Relaxed surfaces of Fe3Pd8 (C2/m)

Miller indices refer to the conventional cell with roughly a = 8.7 Å, b = 3.8 Å, c = 10.0 Å, beta = 105.6°. A slab's termination, or an adsorbate's site, needn't be the most stable one. Unless it was free, the lattice is the bulk crystal's, which may come from another functional.

A (113) slab (15 Fe and 40 Pd atoms, net moment 62.3 μB), relaxed in r2SCAN:
55
Lattice="4.723 0 0 -2.0639 15.0067 0 0 0 23.2296" pbc="T T F"
Pd 1.594 2.589 7.145
Pd 4 3.964 7.122
Pd -0.585 6.699 7.132
Pd 1.747 8.075 7.106
Pd -0.575 9.46 7.119
Pd 3.963 1.221 7.178
Pd -0.571 12.219 7.227
Pd 1.757 13.529 7.227
Fe 1.699 5.309 7.293
Fe 1.792 10.82 7.327
Fe -0.543 14.886 7.332
Fe 0.025 2.553 9.317
Pd 0.094 5.264 9.346
Pd 2.48 6.638 9.341
Fe 0.179 8.008 9.304
Pd 2.332 1.176 9.408
Pd 2.453 3.89 9.404
Pd 2.576 9.36 9.379
Pd 0.205 10.731 9.38
Pd 2.578 12.109 9.432
Fe 0.271 13.455 9.449
Pd 2.667 14.853 9.445
Pd 0.802 3.84 11.574
Fe 3.217 5.222 11.574
Pd 0.928 6.572 11.58
Pd 3.309 7.93 11.579
Pd 0.96 9.309 11.581
Fe -1.376 10.678 11.615
Pd 1.011 12.047 11.649
Pd 1.043 14.784 11.65
Fe 0.817 1.127 11.656
Pd 3.233 2.51 11.656
Pd -1.338 13.426 11.651
Pd 1.582 2.46 13.826
Pd 1.703 5.174 13.822
Pd -0.696 6.504 13.785
Fe 1.7 7.902 13.781
Pd -0.607 9.247 13.797
Pd 1.766 10.625 13.849
Pd 3.941 1.086 13.884
Fe 4.01 3.797 13.913
Pd -0.605 11.997 13.851
Fe 1.792 13.349 13.926
Pd -0.509 14.719 13.888
Fe 2.336 1.041 15.937
Fe 2.514 6.47 15.898
Fe 0.179 10.537 15.902
Pd 0.214 7.828 16.003
Pd 2.542 9.138 16.003
Pd 0.035 2.386 16.107
Pd 2.441 3.761 16.085
Pd 0.072 5.129 16.051
Pd 2.546 11.896 16.111
Pd 0.224 13.281 16.124
Pd 2.556 14.657 16.097

A (31-2) slab (15 Fe and 40 Pd atoms, net moment 62.9 μB), relaxed in r2SCAN:
55
Lattice="7.1493 0 0 0.5529 9.9058 0 0 0 23.2601" pbc="T T F"
Pd 3.027 4.829 7.12
Pd 2.618 7.548 7.121
Pd 1.629 0.306 7.195
Pd 6.199 1.27 7.158
Pd 3.645 2.151 7.162
Pd 5.726 3.939 7.172
Pd 5.189 6.593 7.176
Pd 7.223 8.444 7.152
Fe 0.578 5.8 7.339
Fe 4.714 9.357 7.336
Fe 1.108 3.01 7.368
Pd 3.159 0.703 9.404
Pd 0.597 1.59 9.423
Fe 5.22 2.44 9.365
Pd 2.682 3.387 9.44
Pd 7.182 4.285 9.401
Fe 4.675 5.217 9.355
Pd 2.153 6.075 9.396
Pd 6.726 6.993 9.401
Pd 4.17 7.907 9.383
Fe 1.661 8.769 9.351
Pd 6.284 9.682 9.421
Pd 4.731 1.044 11.61
Pd 4.216 3.747 11.574
Fe 1.668 4.651 11.606
Pd 6.288 5.512 11.65
Pd 3.73 6.427 11.61
Pd 1.169 7.345 11.603
Fe 5.786 8.231 11.63
Pd 0.139 0.129 11.65
Fe 2.201 1.905 11.654
Pd 6.803 2.809 11.687
Pd 3.254 9.116 11.657
Pd 1.188 3.169 13.82
Pd 3.273 4.966 13.837
Pd 5.288 6.779 13.839
Pd 1.717 0.481 13.864
Fe 6.344 1.339 13.905
Pd 3.837 2.271 13.859
Fe 5.799 4.115 13.895
Pd 0.711 5.853 13.856
Fe 2.762 7.692 13.909
Pd 7.401 8.554 13.877
Pd 4.846 9.468 13.859
Fe 3.292 0.756 15.921
Fe 2.761 3.546 15.892
Fe 6.858 7.104 15.924
Pd 0.842 1.727 16.14
Pd 5.293 2.617 16.088
Pd 7.374 4.404 16.098
Pd 4.82 5.286 16.102
Pd 2.24 6.25 16.065
Pd 4.348 8.018 16.108
Pd 1.805 8.914 16.139
Pd 6.382 9.869 16.084

A (20-5) slab (18 Fe and 48 Pd atoms, net moment 75.5 μB), relaxed in r2SCAN:
66
Lattice="3.7951 0 0 -1.8975 21.1878 0 0 0 24.128" pbc="T T F"
Pd 0 2.087 7.092
Pd 0 5.641 7.092
Pd 1.898 7.755 7.135
Pd 1.898 11.395 7.141
Pd 1.898 15.568 7.137
Pd 1.898 19.093 7.123
Pd 0 13.48 7.182
Pd 0 21.181 7.156
Fe 1.898 3.847 7.365
Fe 0 9.555 7.378
Fe 0 17.341 7.387
Fe 0 0.008 9.005
Fe 1.898 13.518 9.014
Pd 1.898 1.884 9.108
Pd 0 3.85 9.135
Pd 1.898 5.82 9.086
Fe 0 7.679 9.089
Pd 1.898 9.579 9.129
Pd 0 11.585 9.121
Pd 0 15.381 9.134
Pd 0 19.305 9.13
Pd 1.898 17.34 9.182
Pd 0 13.427 11.046
Pd 1.898 0.009 11.088
Pd 0 1.952 11.086
Fe 1.898 3.862 11.105
Pd 0 5.749 11.078
Pd 1.898 7.701 11.08
Pd 0 9.656 11.088
Fe 1.898 11.531 11.084
Pd 1.898 15.439 11.112
Fe 0 17.387 11.105
Pd 1.898 19.266 11.109
Fe 0 0.033 13.044
Pd 1.898 1.909 13.04
Pd 0 3.863 13.048
Pd 1.898 5.815 13.05
Fe 0 7.703 13.023
Pd 1.898 9.612 13.042
Pd 0 11.556 13.04
Pd 1.898 13.486 13.02
Fe 0 15.365 13.023
Pd 1.898 17.313 13.016
Pd 0 19.325 13.082
Pd 1.898 15.412 14.946
Pd 0 1.985 14.999
Fe 1.898 3.886 15.039
Pd 0 5.744 15.042
Pd 1.898 7.715 14.993
Pd 0 9.68 15.02
Pd 0 13.447 14.998
Pd 0 17.371 14.994
Pd 0 21.167 15.007
Fe 1.898 11.556 15.123
Fe 1.898 19.234 15.114
Fe 0 15.411 16.741
Fe 1.898 2.009 16.75
Fe 0 7.717 16.763
Pd 0 19.272 16.946
Pd 0 0.169 16.987
Pd 0 3.809 16.993
Pd 1.898 5.924 17.036
Pd 1.898 9.478 17.036
Pd 0 11.571 16.972
Pd 1.898 13.659 17.005
Pd 1.898 17.184 16.991

A (112) slab (24 Fe and 64 Pd atoms, net moment 100.9 μB), relaxed in r2SCAN:
88
Lattice="9.446 0 0 -0.5391 12.5362 0 0 0 24.9347" pbc="T T F"
Fe 0.088 0.189 7.417
Pd 2.437 1.394 7.477
Pd 7.234 1.423 7.458
Pd 0.093 2.779 7.617
Pd 4.795 2.831 7.623
Pd 2.443 4.128 7.835
Pd 7.226 4.138 7.834
Fe 0.121 5.425 8.295
Fe 4.844 5.384 8.27
Pd 2.479 6.786 8.438
Pd 7.193 6.799 8.426
Pd 0.082 8.055 8.658
Pd 4.793 8.055 8.661
Fe 2.488 9.377 8.947
Fe 7.225 9.386 8.945
Pd 0.192 10.711 8.957
Pd 4.955 10.696 9.069
Pd 2.568 11.965 9.205
Pd 7.293 12.02 9.211
Pd 5.472 0.845 9.448
Pd 0.824 0.886 9.617
Fe 7.953 2.248 9.75
Fe 3.238 2.257 9.766
Pd 5.662 3.548 10.052
Pd 0.922 3.582 10.079
Pd 3.274 4.908 10.273
Pd 7.995 4.946 10.287
Pd 0.938 6.283 10.606
Pd 5.623 6.257 10.556
Fe 3.335 7.595 10.848
Fe 8.066 7.592 10.825
Pd 1 8.988 11.056
Pd 5.732 8.96 11.069
Pd 8.042 10.293 11.228
Pd 3.326 10.263 11.253
Fe 1.013 11.629 11.429
Fe 5.704 11.635 11.436
Pd 3.933 0.419 11.669
Pd 8.688 0.411 11.733
Pd 6.331 1.707 11.906
Pd 1.617 1.781 11.994
Pd 4.009 3.117 12.199
Pd 8.699 3.116 12.18
Fe 1.678 4.475 12.48
Fe 6.392 4.454 12.455
Pd 4.061 5.812 12.736
Pd 8.817 5.813 12.755
Pd 6.453 7.148 12.941
Pd 1.739 7.222 13.029
Pd 8.828 8.518 13.201
Pd 4.137 8.51 13.266
Fe 1.827 9.83 13.499
Fe 6.518 9.836 13.506
Pd 4.205 11.202 13.682
Pd 8.935 11.172 13.707
Pd 1.799 12.506 13.866
Pd 6.531 12.477 13.879
Fe 0.004 1.337 14.11
Fe 4.735 1.334 14.087
Pd 7.132 2.646 14.329
Pd 2.447 2.672 14.378
Pd 0.075 3.983 14.648
Pd 4.796 4.021 14.662
Pd 7.148 5.346 14.856
Pd 2.408 5.38 14.883
Fe 0.117 6.68 15.184
Fe 4.832 6.672 15.169
Pd 7.246 8.043 15.318
Pd 2.598 8.084 15.487
Pd 0.238 9.445 15.723
Pd 4.963 9.5 15.73
Pd 2.576 10.77 15.866
Pd 7.339 10.754 15.978
Fe 0.306 12.079 15.99
Fe 5.043 12.088 15.988
Pd 3.277 0.874 16.273
Pd 7.988 0.874 16.276
Pd 0.877 2.13 16.508
Pd 5.591 2.143 16.497
Fe 7.949 3.504 16.639
Fe 3.226 3.544 16.665
Pd 0.844 4.791 17.101
Pd 5.627 4.801 17.1
Pd 3.275 6.098 17.312
Pd 7.977 6.15 17.318
Pd 0.836 7.506 17.476
Pd 5.633 7.534 17.458
Fe 7.982 8.74 17.518
